Relaxed structures from a DFT study of an O vacancy near the interface of amorphous HfO2 on amorphous In2O3

They can include metastable forms and reference structures, such as a clean host or a free molecule. Learned potentials proposed many of the starting structures, and made any amorphous part.

A periodic cell (Hf40In52O157, charge +2), relaxed in HSE06:
249
Lattice="11 0 0 0 11 0 0 0 26.2338" pbc="T T T"
Hf 5.393 5.441 0.147
O 10.97 9.636 0.076
Hf 7.721 8.201 0.238
O 5.731 9.672 0.189
O 1.34 1.112 0.423
O 9.522 7.314 0.354
O 10.916 4.605 0.463
O 3.817 6.537 0.538
In 9.606 0.171 0.619
O 7.462 0.971 0.607
In 1.706 5.758 0.819
O 2.654 3.801 1.061
O 2.813 9.795 1.106
In 0.658 2.956 1.442
In 5.651 0.395 1.475
O 3.84 1.407 1.512
In 4.278 8.347 1.472
O 8.617 9.532 1.652
O 9.821 1.886 1.828
O 6.49 7.596 1.787
In 7.906 2.977 2.05
O 5.556 4.776 1.998
In 10.74 8.46 1.963
O 1.524 7.398 2.17
In 2.148 0.244 2.448
O 6.101 2.132 2.634
In 4.217 3.194 2.667
O 0.979 4.886 2.88
O 8.246 4.863 2.887
O 0.232 10.281 3.079
O 1.314 2.017 3.238
In 7.406 9.197 3.327
O 5.601 10.277 3.254
In 6.514 6.026 3.398
O 4.206 7.61 3.448
In 10.105 5.413 3.592
O 9.962 7.522 3.701
In 10.238 1.463 3.906
In 2.348 6.549 3.873
O 8.232 2.121 4.071
O 3.471 4.577 4.139
O 7.155 7.608 4.529
O 2.676 10.648 4.484
In 6.341 1.027 4.58
O 4.352 2.084 4.616
In 1.551 3.675 4.628
O 10.416 3.479 4.665
In 4.199 9.128 4.915
O 7.905 10.513 4.879
In 0.804 9.704 5.079
O 6.418 5.039 5.354
O 2.221 8.143 5.352
In 8.303 3.625 5.564
O 9.247 5.53 5.643
O 1.287 5.644 5.567
In 8.957 7.561 5.641
O 10.669 0.525 5.678
In 4.788 3.786 5.79
In 3.207 0.953 6.119
O 6.698 2.419 6.229
O 5.075 10.756 6.159
O 1.795 2.579 6.374
O 10.345 8.944 6.439
In 8.959 10.576 6.647
O 4.627 7.986 6.673
In 10.772 4.993 6.999
In 2.639 6.787 7.027
In 6.031 6.388 7.111
O 4.192 5.275 7.188
O 7.597 7.892 7.183
O 4.205 2.412 7.433
O 9.651 3.162 7.397
In 0.331 1.601 7.514
O 1.879 10.935 7.574
In 5.983 1.406 7.872
In 5.713 9.373 7.923
O 1.583 5.043 8.116
O 7.384 10.788 8.057
O 10.07 6.455 8.312
O 10.109 0.123 8.37
In 2.965 3.636 8.551
O 7.292 5.162 8.566
O 1.655 7.718 8.568
In 0.367 9.314 8.577
O 4.696 0.001 8.997
In 8.262 7.178 9.072
O 5.967 7.679 9.119
O 1.517 2.171 9.332
In 8.725 3.501 9.332
In 2.663 0.36 9.594
O 6.628 2.39 9.593
In 0.69 6.064 9.684
O 9.564 8.886 9.684
O 10.48 4.337 9.982
In 8.601 10.801 9.998
O 4.083 4.226 10.134
In 6.068 4.491 10.143
O 1.386 9.972 10.419
O 9.324 1.783 10.61
O 6.662 10.03 10.822
In 5.576 0.844 10.865
In 0.376 2.847 11.075
O 7.946 7.299 11.168
In 5.697 7.994 11.175
O 3.603 1.153 11.328
O 7.859 4.246 11.274
O 3.602 7.413 11.275
O 0.482 7.136 11.414
O 1.71 4.696 11.501
O 5.764 5.882 11.713
In 9.714 8.258 11.765
In 2.018 8.581 11.833
In 3.686 5.388 11.926
O 9.005 10.244 12.107
In 8.305 2.572 12.409
O 6.74 1.201 12.49
O 0.964 1.552 12.714
In 7.699 5.84 12.696
O 10.261 3.642 12.851
In 0.263 5.448 12.861
In 3.049 2.208 13.066
O 4.453 3.684 13.098
O 5.835 8.691 13.197
O 0.207 9.026 13.241
In 7.165 10.279 13.211
O 9.553 6.749 13.346
In 10.518 10.981 13.291
O 3.083 9.032 13.565
O 9.284 1.544 13.998
O 7.221 3.485 14.129
O 1.648 3.847 14.211
O 4.033 6.05 14.17
O 6.804 6.009 14.543
O 3.655 0.954 14.601
Hf 0.14 2.617 14.603
O 0.858 6.371 14.624
Hf 4.515 8.066 14.713
Hf 5.432 4.326 14.756
O 8.806 9.168 14.848
In 2.226 10.376 14.847
Hf 10.469 7.887 14.989
O 6.933 0.318 15.144
O 0.508 0.504 15.116
Hf 2.465 5.459 15.494
Hf 7.949 2.216 15.578
O 9.706 3.635 15.63
O 1.109 8.775 15.758
O 3.627 3.833 15.925
O 6.118 8.351 15.889
O 3.84 9.722 16.089
Hf 4.942 0.591 16.175
O 5.923 2.583 16.232
O 9.326 6.519 16.256
O 3.309 7.166 16.302
Hf 7.211 6.84 16.393
Hf 8.153 10.104 16.537
O 9.129 0.899 16.6
O 0.901 2.404 16.596
O 5.748 5.364 16.649
O 10.143 9.703 17.188
Hf 9.432 4.718 17.271
Hf 0.072 0.674 17.407
O 8.046 3.252 17.441
O 1.757 5.041 17.359
Hf 2.276 8.499 17.381
O 6.255 10.644 17.455
O 3.689 1.16 17.613
Hf 2.58 3.073 17.598
O 7.938 8.37 17.762
Hf 6.245 3.991 17.944
O 1.628 10.396 17.858
O 7.67 5.624 18.216
O 0.675 7.477 18.194
O 4.414 3.432 18.533
O 10.628 4.406 18.794
Hf 9.941 8.603 18.861
O 1.51 1.615 18.951
O 8.386 10.378 18.962
O 10.097 1.457 19.079
Hf 6.535 9.675 19.146
O 3.215 8.958 19.247
Hf 2.93 0.115 19.335
Hf 1.232 5.773 19.352
O 5.878 7.817 19.485
O 2.128 3.834 19.614
O 3.203 6.144 19.655
O 4.982 10.807 19.841
O 9.115 7.096 19.93
Hf 0.255 2.86 20.102
O 6.171 4.445 20.053
Hf 7.194 6.351 20.189
O 10.459 9.824 20.363
Hf 8.949 0.558 20.5
Hf 4.081 3.704 20.472
Hf 4.046 7.581 20.575
O 7.217 1.75 20.67
O 0.56 7.352 20.699
O 3.643 1.697 20.82
O 0.304 4.847 21.192
O 7.09 10.23 21.228
O 1.929 10.678 21.202
O 8.437 5.082 21.335
O 9.637 2.402 21.355
Hf 5.549 0.793 21.504
O 5.522 6.553 21.604
Hf 7.444 3.456 21.824
Hf 9.953 6.451 21.839
Hf 0.906 9.014 21.774
O 1.087 2.381 21.995
O 3.207 4.681 21.99
O 7.853 7.499 22.002
O 5.349 2.882 22.102
O 2.823 7.958 22.137
O 9.281 0.077 22.488
O 4.252 10.763 22.626
Hf 2.539 1.01 22.744
O 10.053 8.436 22.668
Hf 8.164 9.374 22.834
Hf 1.348 4.378 23.006
Hf 10.303 1.74 23.281
O 6.519 4.657 23.332
O 0.647 6.379 23.251
Hf 6.573 6.665 23.42
O 8.343 2.765 23.458
Hf 4.436 4.282 23.597
O 6.284 8.762 23.65
O 2.932 2.771 23.789
O 0.944 0.537 23.867
O 1.147 8.967 23.887
O 6.354 0.662 23.975
O 10.812 3.585 24.041
O 9.17 6.276 23.964
Hf 2.597 7.196 24.107
O 4.661 6.285 24.154
O 2.549 5.138 24.476
Hf 5.014 10.104 24.466
Hf 10.487 7.855 24.745
O 8.637 9.073 24.817
O 3.413 0.451 24.899
O 3.461 8.865 24.929
O 9.38 1.197 25.074
Hf 7.506 1.932 25.07
In 9.449 4.697 25.29
O 4.944 3.651 25.505
O 6.852 6.584 25.548
Hf 1.826 10.207 25.518
O 1.213 7.232 25.656
In 3.117 2.296 25.901
O 7.851 3.68 26.182

A periodic cell (Hf40In52O157), relaxed in HSE06:
249
Lattice="11 0 0 0 11 0 0 0 26.2338" pbc="T T T"
O 10.901 9.484 0.004
O 9.552 7.093 0.245
Hf 7.721 8.102 0.233
O 5.873 9.334 0.173
Hf 5.566 5.516 0.343
O 0.057 4.549 0.403
O 3.895 6.503 0.522
O 1.081 0.844 0.586
In 1.833 5.698 0.564
In 9.928 0.237 0.712
O 7.842 0.848 0.807
O 2.735 3.722 0.986
O 2.795 9.713 1.099
In 5.681 0.498 1.208
In 4.321 8.346 1.42
In 0.807 2.924 1.458
O 6.506 7.129 1.623
O 3.685 1.357 1.718
O 8.686 9.253 1.686
In 10.726 8.282 1.889
O 9.943 2.014 1.952
In 7.967 2.887 2.065
O 5.562 4.658 2.131
O 1.505 7.209 2.066
In 2.108 0.153 2.484
O 6.121 2.075 2.621
In 4.21 3.122 2.729
O 1.009 4.736 2.942
O 8.312 4.766 2.974
O 0.216 10.135 3.018
O 5.643 10.286 3.047
O 1.333 1.955 3.344
In 7.427 9.275 3.295
In 6.587 5.928 3.444
O 4.199 7.608 3.391
In 10.171 5.335 3.662
In 2.347 6.452 3.787
O 10.127 7.443 3.79
In 10.282 1.529 3.982
O 8.249 2.086 4.133
O 3.497 4.537 4.2
O 7.203 7.618 4.416
In 6.312 0.992 4.505
O 2.612 10.561 4.54
O 4.346 2.023 4.672
In 1.599 3.612 4.689
O 10.45 3.471 4.88
In 4.138 9.046 4.899
O 7.836 10.491 4.92
In 0.722 9.551 4.991
O 2.19 8.036 5.289
O 6.407 5.024 5.419
In 8.269 3.598 5.596
O 1.285 5.585 5.588
In 8.93 7.529 5.619
O 10.674 0.462 5.687
O 9.19 5.503 5.681
In 4.797 3.724 5.834
In 3.182 0.872 6.139
O 5.032 10.643 6.132
O 6.66 2.384 6.233
O 10.309 8.909 6.449
O 1.812 2.533 6.451
In 8.952 10.563 6.64
O 4.576 7.896 6.661
In 10.747 4.93 6.984
In 2.593 6.717 6.997
O 4.157 5.193 7.239
In 5.987 6.335 7.168
O 7.551 7.854 7.159
In 0.311 1.574 7.54
O 4.191 2.336 7.476
O 9.614 3.114 7.468
O 1.861 10.906 7.639
In 5.985 1.371 7.888
In 5.692 9.333 7.862
O 1.534 5.001 8.149
O 7.374 10.757 8.051
O 10.037 6.41 8.3
O 10.089 0.102 8.381
In 2.946 3.606 8.548
O 1.631 7.687 8.544
O 7.251 5.136 8.608
In 0.374 9.307 8.573
O 4.695 10.948 9.002
In 8.253 7.173 9.059
O 5.939 7.666 9.104
O 1.491 2.161 9.376
In 8.701 3.504 9.37
In 2.659 0.35 9.608
O 6.604 2.36 9.618
In 0.646 6.073 9.686
O 9.567 8.855 9.678
O 10.428 4.376 10.048
In 8.61 10.788 9.99
O 4.035 4.197 10.167
In 6.022 4.454 10.179
O 1.371 9.966 10.432
O 9.313 1.793 10.631
O 6.686 9.997 10.818
In 5.587 0.788 10.864
In 0.36 2.89 11.1
O 7.929 7.294 11.156
In 5.679 7.99 11.155
O 3.618 1.114 11.333
O 7.81 4.234 11.311
O 3.575 7.428 11.267
O 0.465 7.146 11.432
O 1.671 4.717 11.559
O 5.732 5.888 11.711
In 9.693 8.258 11.789
In 3.649 5.411 11.94
In 1.994 8.588 11.853
O 9.035 10.266 12.063
In 8.276 2.563 12.43
O 6.739 1.16 12.496
O 0.975 1.594 12.732
In 7.671 5.861 12.706
O 10.229 3.667 12.878
In 0.22 5.497 12.933
In 3.058 2.207 13.028
O 4.425 3.699 13.105
O 5.818 8.685 13.167
In 7.198 10.241 13.221
O 0.192 9.05 13.276
In 10.504 10.999 13.3
O 9.504 6.781 13.371
O 3.096 9.088 13.544
O 9.272 1.551 14.011
O 7.185 3.459 14.159
O 3.981 6.085 14.153
O 1.577 3.942 14.251
O 6.742 6 14.545
O 3.657 1.002 14.598
Hf 0.118 2.655 14.602
O 0.786 6.45 14.709
Hf 4.502 8.095 14.693
O 8.729 9.259 14.695
Hf 5.397 4.326 14.78
In 2.241 10.436 14.83
O 6.899 0.344 15.143
O 0.505 0.546 15.119
Hf 10.444 8.023 15.103
Hf 2.425 5.505 15.506
Hf 7.933 2.209 15.606
O 9.672 3.634 15.645
O 1.183 8.842 15.717
O 6.142 8.401 15.82
O 3.597 3.868 15.918
O 3.848 9.758 16.082
Hf 4.932 0.619 16.192
O 5.899 2.597 16.253
O 9.245 6.538 16.25
O 3.326 7.195 16.308
Hf 7.16 6.843 16.406
Hf 8.093 10.072 16.479
O 9.128 0.838 16.599
O 0.875 2.441 16.607
O 5.713 5.369 16.666
O 10.053 9.407 16.936
Hf 9.396 4.745 17.277
Hf 0.067 0.76 17.402
O 1.743 5.064 17.359
Hf 2.275 8.534 17.367
O 8.031 3.248 17.456
O 6.27 10.712 17.471
O 3.644 1.179 17.601
Hf 2.569 3.12 17.624
O 7.82 8.384 17.745
O 1.517 10.416 17.873
Hf 6.235 4.004 17.971
O 0.677 7.488 18.131
O 7.652 5.632 18.213
O 4.393 3.463 18.528
O 10.609 4.455 18.782
Hf 9.949 8.63 18.836
O 1.484 1.665 18.947
O 8.49 10.357 18.884
O 10.074 1.546 19.055
Hf 6.586 9.678 19.124
O 3.157 9.011 19.204
Hf 2.887 0.148 19.345
Hf 1.21 5.821 19.356
O 5.844 7.858 19.41
O 2.116 3.884 19.614
O 3.176 6.2 19.617
O 4.939 10.753 19.802
O 9.063 7.193 19.893
O 6.135 4.489 20.032
Hf 0.244 2.924 20.129
Hf 7.159 6.393 20.197
O 10.539 9.911 20.27
Hf 8.944 0.598 20.47
Hf 4.083 3.761 20.487
Hf 4.035 7.643 20.517
O 7.224 1.82 20.606
O 0.509 7.42 20.637
O 3.671 1.74 20.716
O 7.123 10.302 21.112
O 0.291 4.903 21.173
O 1.995 10.74 21.238
O 8.424 5.125 21.291
Hf 5.529 0.86 21.357
O 9.626 2.457 21.358
O 5.493 6.601 21.499
Hf 0.877 9.085 21.738
Hf 9.905 6.532 21.838
Hf 7.45 3.488 21.866
O 1.119 2.458 22.01
O 3.179 4.713 21.996
O 7.816 7.581 21.995
O 2.804 8.057 22.044
O 5.353 2.904 22.072
O 9.306 0.118 22.425
O 10.024 8.52 22.634
O 4.409 0.035 22.754
Hf 2.541 1.078 22.837
Hf 8.041 9.546 22.922
Hf 1.316 4.451 23.016
O 6.476 4.751 23.217
O 0.68 6.464 23.177
Hf 10.293 1.786 23.294
Hf 6.501 6.77 23.371
O 8.212 2.669 23.495
O 6.121 8.801 23.535
Hf 4.439 4.383 23.625
O 0.9 0.595 23.847
O 3.041 2.804 23.849
O 1.165 9.029 23.823
O 9.258 6.255 23.886
O 6.871 0.216 23.983
O 10.742 3.665 23.988
O 4.576 6.418 23.966
Hf 2.626 7.29 24.008
O 2.514 5.214 24.493
Hf 5.078 10.192 24.578
Hf 10.491 7.864 24.679
O 8.578 8.932 24.789
O 3.264 0.431 24.893
O 3.509 8.903 24.9
O 9.51 1.179 25.091
Hf 7.608 1.73 25.19
In 9.454 4.801 25.393
O 6.906 6.527 25.402
O 5.032 3.868 25.509
Hf 1.805 10.129 25.548
O 1.28 7.327 25.587
In 3.621 2.24 25.949
O 7.931 3.598 26.215

A periodic cell (Hf40In52O157, charge +1, net moment 1 μB), relaxed in HSE06:
249
Lattice="11 0 0 0 11 0 0 0 26.2338" pbc="T T T"
O 9.514 7.151 0.18
Hf 7.692 8.178 0.174
O 0.1 4.556 0.348
Hf 5.826 5.42 0.314
O 5.752 9.426 0.291
O 4.057 6.332 0.436
In 1.93 5.625 0.497
O 0.983 0.869 0.581
In 9.767 0.303 0.686
O 7.662 1.136 0.858
O 2.754 3.631 0.985
O 2.698 9.753 1.042
In 3.995 8.192 1.327
In 5.752 0.315 1.428
In 0.757 2.92 1.436
O 3.851 1.27 1.519
O 6.743 6.979 1.514
O 8.58 9.486 1.555
In 10.879 8.291 1.816
O 1.764 7.244 1.947
O 9.88 2.021 2.005
O 5.688 4.535 2.097
In 7.898 2.896 2.265
In 2.109 0.178 2.447
In 4.242 3.064 2.697
O 6.099 1.969 2.771
O 1.04 4.762 2.868
O 8.328 4.793 2.943
O 0.277 10.078 2.985
O 1.364 1.966 3.281
O 4.336 7.531 3.298
In 7.539 9.316 3.316
O 5.652 10.217 3.268
In 6.565 5.951 3.419
In 10.191 5.326 3.605
O 10.148 7.433 3.617
In 2.446 6.429 3.734
In 10.286 1.583 4.047
O 3.562 4.547 4.109
O 8.266 2.174 4.28
O 7.249 7.635 4.359
O 2.682 10.597 4.48
In 1.692 3.61 4.621
In 6.31 0.98 4.683
O 4.298 2.061 4.681
In 4.259 9.086 4.774
O 10.549 3.523 4.888
O 7.934 10.541 4.918
In 0.8 9.579 4.975
O 2.288 8.062 5.16
O 6.439 5.046 5.4
O 1.39 5.611 5.506
In 8.973 7.557 5.537
O 9.262 5.546 5.64
O 10.719 0.459 5.689
In 8.232 3.68 5.738
In 4.808 3.742 5.843
O 5.077 10.716 6.144
In 3.191 0.886 6.15
O 6.63 2.433 6.325
O 1.809 2.551 6.41
O 10.361 8.885 6.399
O 4.631 7.962 6.587
In 8.986 10.53 6.676
In 10.868 4.877 6.818
In 2.678 6.769 6.884
In 6.006 6.379 7.15
O 7.615 7.876 7.103
O 4.176 5.251 7.174
In 0.326 1.602 7.54
O 4.175 2.357 7.498
O 9.692 3.189 7.526
O 1.882 10.922 7.634
In 5.674 9.4 7.856
In 5.98 1.421 8.003
O 1.539 4.993 8.096
O 7.396 10.787 8.087
O 1.557 7.691 8.345
O 10.114 0.118 8.389
O 9.858 5.997 8.449
In 0.455 9.406 8.538
In 2.949 3.62 8.581
O 7.234 5.16 8.575
In 8.217 7.251 9.022
O 4.685 10.944 9.038
O 5.971 7.724 9.069
O 1.491 2.151 9.367
In 9.046 4.02 9.394
In 0.662 6.18 9.523
In 2.692 0.37 9.639
O 9.642 8.817 9.597
O 6.435 2.316 9.783
In 8.621 10.862 9.999
O 4.069 4.386 10.075
In 6.086 4.384 10.16
O 1.453 9.906 10.398
O 10.753 4.505 10.484
O 9.392 1.871 10.592
O 6.657 10.029 10.874
In 5.511 0.818 10.985
O 7.962 7.333 11.127
In 5.707 7.988 11.143
In 0.396 2.629 11.17
O 7.949 4.278 11.251
O 3.626 7.402 11.306
O 3.543 1.171 11.405
O 0.633 7.043 11.369
O 5.813 5.868 11.68
In 9.794 8.221 11.661
O 1.989 4.183 11.938
In 2.058 8.583 11.888
In 3.751 5.376 11.952
O 9.06 10.218 12.028
In 8.348 2.564 12.4
O 6.799 1.186 12.521
In 0.277 5.297 12.66
In 7.704 5.869 12.671
O 0.927 1.401 12.851
O 10.28 3.522 12.969
In 2.963 2.389 13.087
O 4.58 3.67 13.12
In 7.192 10.242 13.14
O 9.593 6.679 13.225
O 5.843 8.659 13.176
O 0.222 8.942 13.153
In 10.425 10.844 13.458
O 3.099 9.101 13.611
O 9.218 1.461 14.049
O 7.266 3.498 14.142
O 4.055 6.067 14.166
O 1.65 3.707 14.473
O 6.826 6.033 14.54
O 0.897 6.289 14.45
O 3.633 1.067 14.668
Hf 0.109 2.522 14.686
Hf 4.538 8.109 14.708
O 8.909 9.217 14.716
Hf 5.48 4.331 14.761
Hf 10.506 7.75 14.853
In 2.241 10.47 14.902
O 6.87 0.27 15.136
O 0.441 0.442 15.234
Hf 2.473 5.451 15.45
Hf 7.925 2.19 15.593
O 9.674 3.575 15.67
O 1.05 8.735 15.664
O 6.219 8.433 15.825
O 3.681 3.876 15.952
O 3.913 9.748 16.066
Hf 4.942 0.607 16.19
O 5.917 2.587 16.23
O 9.306 6.513 16.189
O 3.298 7.197 16.279
Hf 7.213 6.851 16.385
Hf 8.124 10.041 16.416
O 9.041 0.854 16.663
O 0.827 2.342 16.739
O 5.754 5.407 16.66
O 10.073 9.71 17.223
Hf 9.41 4.708 17.26
O 1.73 5.025 17.301
Hf 2.179 8.488 17.306
Hf 10.988 0.624 17.523
Hf 2.584 3.064 17.522
O 8.015 3.264 17.46
O 3.665 1.181 17.645
O 1.69 10.447 17.641
O 6.398 10.764 17.56
O 7.897 8.438 17.758
Hf 6.22 4.014 17.954
O 0.65 7.391 18.092
O 7.69 5.658 18.184
O 4.377 3.479 18.515
O 10.571 4.41 18.811
Hf 9.99 8.584 18.869
O 1.325 1.456 19.097
O 9.906 1.51 19.148
O 3.016 8.895 19.209
Hf 6.582 9.687 19.181
Hf 2.812 0.082 19.312
Hf 1.2 5.721 19.286
O 5.826 7.861 19.377
O 2.024 3.765 19.539
O 8.538 10.072 19.505
O 3.227 5.984 19.645
O 4.855 10.675 19.818
O 9.14 7.075 19.925
O 6.137 4.545 19.999
O 0.058 9.771 20.004
Hf 0.163 2.85 20.15
Hf 7.189 6.395 20.125
Hf 3.965 3.876 20.423
Hf 4.002 7.563 20.434
O 7.008 1.977 20.465
Hf 8.662 0.811 20.555
O 0.62 7.233 20.628
O 3.564 1.787 20.668
O 0.26 4.792 21.214
Hf 5.359 0.968 21.272
O 8.359 5.157 21.347
O 6.943 10.524 21.316
O 5.457 6.571 21.447
O 2.134 10.681 21.358
O 9.453 2.557 21.454
Hf 0.984 8.987 21.614
Hf 7.296 3.563 21.845
Hf 9.979 6.412 21.785
O 7.692 7.658 21.878
O 5.205 3.075 22.024
O 3.054 4.724 22.025
O 2.859 8.009 22.026
O 0.999 2.397 22.052
O 9.33 0.087 22.34
O 10.068 8.463 22.461
Hf 8.162 9.422 22.716
Hf 2.431 1.06 22.85
O 4.494 0.226 22.862
Hf 1.262 4.367 23.061
O 0.705 6.418 23.179
O 6.462 4.829 23.276
Hf 6.38 6.864 23.289
Hf 10.133 1.761 23.364
O 7.725 2.315 23.371
Hf 4.389 4.407 23.591
O 6.23 9.031 23.612
O 2.949 2.834 23.838
O 9.27 6.335 23.831
O 1.136 9.042 23.773
O 0.757 0.631 23.922
O 4.49 6.468 23.853
O 10.545 3.684 23.96
Hf 2.559 7.261 23.977
O 2.497 5.191 24.545
Hf 10.475 7.912 24.599
Hf 4.915 10.186 24.623
O 8.619 9.03 24.663
O 3.116 0.431 24.87
O 3.433 8.883 24.93
O 9.238 1.354 25.144
Hf 7.334 2.178 25.327
O 6.839 6.695 25.275
O 5.659 0.986 25.401
O 5.142 3.739 25.435
In 9.486 5.002 25.437
Hf 1.663 10.168 25.519
O 1.225 7.327 25.586
In 3.587 2.244 25.853
O 7.782 3.977 26.193
O 10.809 9.523 26.211
